Relaxed structures from a DFT study of the etch step (*N)2(*NH)SiF + HF(g) + H2O(g) → (*N)2SiF2···*NH2 + H2O(g) (HF adding across the Si-N back bond (to *NH), with H2O as the proton's relay; biaxially strained by +4%) on β-Si3N4(0001) with 6.0 NH2 and 6.0 NH per nm²

They can include metastable forms, forms that only their symmetry keeps from distorting, and reference structures, such as a clean host or a free molecule. Many lattices were held, and may come from another functional. Learned potentials proposed many of the starting structures, and made any amorphous part.

A slab (2 F, 44 H, 68 N and 45 Si atoms), relaxed in r2SCAN+rVV10 with the first 60 atoms held:
159
Lattice="13.6845 0 0 -6.8422 11.8511 0 0 0 25" pbc="T T F"
H 11.343 1.016 6
H 7.133 1.415 6
H 2.05 1.52 6
H 4.501 4.966 6
H 0.291 5.365 6
H 8.892 5.47 6
H -2.341 8.916 6
H 7.133 9.316 6
H 2.05 9.421 6
H 4.728 1.94 6.36
H -0.684 2.836 6.36
H 9.639 3.125 6.359
H -2.114 5.891 6.36
H 6.159 6.786 6.36
H 2.797 7.075 6.359
H 4.728 9.841 6.36
H -0.684 10.736 6.36
H -4.045 11.026 6.359
N 9.123 0 7.197
Si 10.906 0.221 7.197
Si 8.04 1.434 7.197
Si 1.581 2.296 7.197
N -0.212 2.488 7.197
N 4.794 2.523 7.197
N 9.102 2.89 7.197
N 2.281 3.95 7.197
Si 4.064 4.171 7.197
Si 1.198 5.384 7.197
Si 8.423 6.246 7.197
N 6.631 6.438 7.197
N -2.049 6.474 7.197
N 2.26 6.84 7.197
N -4.561 7.901 7.197
Si -2.779 8.122 7.197
Si 8.04 9.334 7.197
Si 1.581 10.196 7.197
N -0.211 10.389 7.197
N 4.794 10.424 7.197
N -4.582 10.79 7.197
N 4.561 0 8.649
N 11.424 1.061 8.649
N 2.049 1.427 8.649
N 7.054 1.462 8.649
Si 5.262 1.655 8.649
Si -1.198 2.517 8.649
Si 9.621 3.729 8.649
N -2.281 3.95 8.649
N 4.582 5.011 8.649
N 0.212 5.413 8.649
N 8.891 5.378 8.649
Si -1.581 5.605 8.649
Si 5.645 6.467 8.649
Si 2.779 7.68 8.649
N 4.561 7.901 8.649
N -2.26 8.961 8.649
N 2.049 9.328 8.649
N 7.054 9.363 8.649
Si 5.262 9.555 8.649
Si -1.198 10.418 8.649
Si -4.064 11.63 8.649
Si 10.895 0.18 10.065
Si 8.071 1.432 10.069
Si 1.565 2.302 10.119
N -0.226 2.499 10.074
N 4.807 2.519 10.076
N 9.114 2.891 10.082
N 2.286 3.944 10.102
Si 4.06 4.144 10.073
Si 1.232 5.381 10.071
Si 8.4 6.273 10.072
N 6.623 6.442 10.074
N -2.031 6.473 10.078
N 2.26 6.846 10.076
N -4.56 7.904 10.098
Si -2.782 8.101 10.079
Si 8.069 9.351 10.075
Si 1.549 10.205 10.076
N -0.225 10.385 10.079
N 4.802 10.414 10.08
N -4.575 10.805 10.092
N 2.283 11.84 10.095
Si -1.289 2.517 11.45
N 11.412 1.054 11.504
N 7.075 1.435 11.498
Si 5.312 1.639 11.518
Si 9.618 3.78 11.519
N 4.581 5.026 11.493
N 0.229 5.368 11.51
N 8.886 5.39 11.509
Si -1.539 5.591 11.519
Si 5.612 6.462 11.519
Si 2.78 7.702 11.528
N -2.265 8.963 11.512
N 2.036 9.319 11.511
N 7.05 9.338 11.502
Si 5.289 9.523 11.525
Si -1.244 10.417 11.528
N 4.564 0.018 11.626
N 2.001 1.436 11.573
N -2.288 3.966 11.603
N 4.555 7.9 11.631
Si -4.067 11.689 11.552
N 4.863 2.637 12.848
N 9.095 2.811 12.846
N -2.101 6.528 12.847
Si 10.858 0.186 12.924
Si 8.082 1.403 12.922
N -0.211 2.507 12.866
Si 4.06 4.168 12.919
Si 1.267 5.306 12.927
Si 8.429 6.303 12.927
N 6.706 6.48 12.857
N 2.261 6.728 12.863
Si -2.814 8.11 12.946
Si 8.071 9.291 12.925
Si 1.582 10.24 12.924
N -0.139 10.443 12.86
N 4.717 10.456 12.869
N -4.626 10.703 12.855
N 9.123 0 13.041
N -4.554 7.901 13.041
N 2.329 3.913 13.056
Si 1.716 2.271 13.181
H -0.381 3.379 13.399
H -0.643 1.812 13.51
H 4.246 9.841 13.538
H 4.549 2.038 13.607
H -2.391 5.936 13.623
H 3.008 6.662 13.559
H 6.393 7.152 13.561
H -0.459 11.1 13.573
H 9.375 3.208 13.737
H -4.371 11.094 13.754
F 2.873 1.273 13.87
N 11.527 0.966 14.323
N 7.12 1.369 14.35
N 4.462 5.091 14.321
N 0.225 5.164 14.291
N 7.07 9.212 14.326
N 2.165 9.399 14.314
H 5.433 5.348 14.443
N 8.933 5.464 14.364
H 1.89 8.426 14.392
N -2.298 8.788 14.437
H -1.333 9.1 14.44
H 6.357 9.924 14.416
H 6.461 2.123 14.493
H -0.395 5.931 14.515
H 11.033 1.74 14.747
H 8.291 4.759 14.707
F 1.101 2.291 14.756
H -2.877 9.514 14.837
H 11.891 0.359 15.046
H 0.604 4.717 15.115
H 9.189 6.079 15.127
H 7.571 1.091 15.21
H 4.042 4.789 15.19
H 7.526 9.027 15.209
H 2.073 9.872 15.203

A slab (2 F, 44 H, 68 N and 45 Si atoms), relaxed in r2SCAN+rVV10 with the first 60 atoms held:
159
Lattice="13.6845 0 0 -6.8422 11.8511 0 0 0 25" pbc="T T F"
H 11.343 1.016 6
H 7.133 1.415 6
H 2.05 1.52 6
H 4.501 4.966 6
H 0.291 5.365 6
H 8.892 5.47 6
H -2.341 8.916 6
H 7.133 9.316 6
H 2.05 9.421 6
H 4.728 1.94 6.36
H -0.684 2.836 6.36
H 9.639 3.125 6.359
H -2.114 5.891 6.36
H 6.159 6.786 6.36
H 2.797 7.075 6.359
H 4.728 9.841 6.36
H -0.684 10.736 6.36
H -4.045 11.026 6.359
N 9.123 0 7.197
Si 10.906 0.221 7.197
Si 8.04 1.434 7.197
Si 1.581 2.296 7.197
N -0.212 2.488 7.197
N 4.794 2.523 7.197
N 9.102 2.89 7.197
N 2.281 3.95 7.197
Si 4.064 4.171 7.197
Si 1.198 5.384 7.197
Si 8.423 6.246 7.197
N 6.631 6.438 7.197
N -2.049 6.474 7.197
N 2.26 6.84 7.197
N -4.561 7.901 7.197
Si -2.779 8.122 7.197
Si 8.04 9.334 7.197
Si 1.581 10.196 7.197
N -0.211 10.389 7.197
N 4.794 10.424 7.197
N -4.582 10.79 7.197
N 4.561 0 8.649
N 11.424 1.061 8.649
N 2.049 1.427 8.649
N 7.054 1.462 8.649
Si 5.262 1.655 8.649
Si -1.198 2.517 8.649
Si 9.621 3.729 8.649
N -2.281 3.95 8.649
N 4.582 5.011 8.649
N 0.212 5.413 8.649
N 8.891 5.378 8.649
Si -1.581 5.605 8.649
Si 5.645 6.467 8.649
Si 2.779 7.68 8.649
N 4.561 7.901 8.649
N -2.26 8.961 8.649
N 2.049 9.328 8.649
N 7.054 9.363 8.649
Si 5.262 9.555 8.649
Si -1.198 10.418 8.649
Si -4.064 11.63 8.649
Si 10.896 0.179 10.066
Si 8.071 1.431 10.068
Si 1.564 2.3 10.12
N -0.227 2.498 10.076
N 4.807 2.519 10.076
N 9.113 2.89 10.079
N 2.285 3.943 10.103
Si 4.06 4.143 10.073
Si 1.231 5.381 10.071
Si 8.4 6.272 10.072
N 6.623 6.443 10.073
N -2.032 6.47 10.078
N 2.259 6.845 10.076
N -4.558 7.904 10.106
Si -2.779 8.099 10.08
Si 8.071 9.354 10.077
Si 1.55 10.204 10.077
N -0.224 10.387 10.079
N 4.802 10.413 10.08
N -4.578 10.808 10.086
N 2.284 11.839 10.097
N 11.414 1.047 11.508
N 7.076 1.438 11.498
Si 5.31 1.639 11.519
Si -1.287 2.51 11.454
Si 9.618 3.775 11.515
N 4.581 5.024 11.493
N 0.226 5.37 11.51
N 8.882 5.383 11.507
Si -1.543 5.588 11.521
Si 5.61 6.461 11.517
Si 2.78 7.7 11.527
N -2.252 8.957 11.514
N 2.035 9.317 11.512
N 7.055 9.347 11.507
Si 5.292 9.519 11.522
Si -1.242 10.421 11.528
N 4.563 0.017 11.625
N 1.997 1.431 11.571
N 11.394 3.96 11.608
N 4.554 7.898 11.627
Si -4.071 11.686 11.552
N 4.865 2.635 12.85
N 9.098 2.801 12.842
N -4.606 10.683 12.844
Si 10.859 0.174 12.925
Si 8.08 1.395 12.922
N -0.211 2.501 12.87
Si 4.06 4.165 12.919
Si 1.268 5.3 12.924
Si 8.425 6.293 12.925
N -2.125 6.514 12.852
N 6.704 6.488 12.852
N 2.263 6.723 12.861
Si -2.817 8.114 12.937
Si 8.077 9.289 12.929
Si 1.581 10.235 12.927
N -0.138 10.443 12.86
N 4.716 10.447 12.866
N 2.281 11.845 13.046
N 2.329 3.908 13.056
N -4.553 7.887 13.071
Si 1.72 2.261 13.187
H -0.373 3.377 13.401
H -0.643 1.813 13.519
H 4.247 9.83 13.536
H 4.536 2.033 13.6
H -2.505 5.905 13.575
H 3.012 6.653 13.555
H 6.397 7.166 13.554
H -0.462 11.1 13.572
H 9.527 3.088 13.714
H -4.045 10.828 13.679
F 2.88 1.274 13.867
N 11.527 0.933 14.337
N 7.117 1.357 14.347
N 4.463 5.091 14.319
N 0.216 5.157 14.279
N 8.934 5.433 14.348
N -2.348 8.989 14.339
N 7.058 9.2 14.321
N 2.161 9.392 14.315
H 5.436 5.344 14.438
H 1.89 8.418 14.396
H -1.367 9.221 14.43
H 6.345 9.918 14.38
H 6.452 2.104 14.492
H -0.447 5.899 14.46
H 8.386 4.605 14.556
H 11.014 1.648 14.834
F 1.103 2.291 14.761
H 11.973 0.315 15.001
H 0.582 4.733 15.12
H 7.559 1.066 15.207
H 4.05 4.78 15.188
H 8.969 6.018 15.175
H -2.747 8.707 15.223
H 7.532 9.096 15.209
H 2.086 9.868 15.204
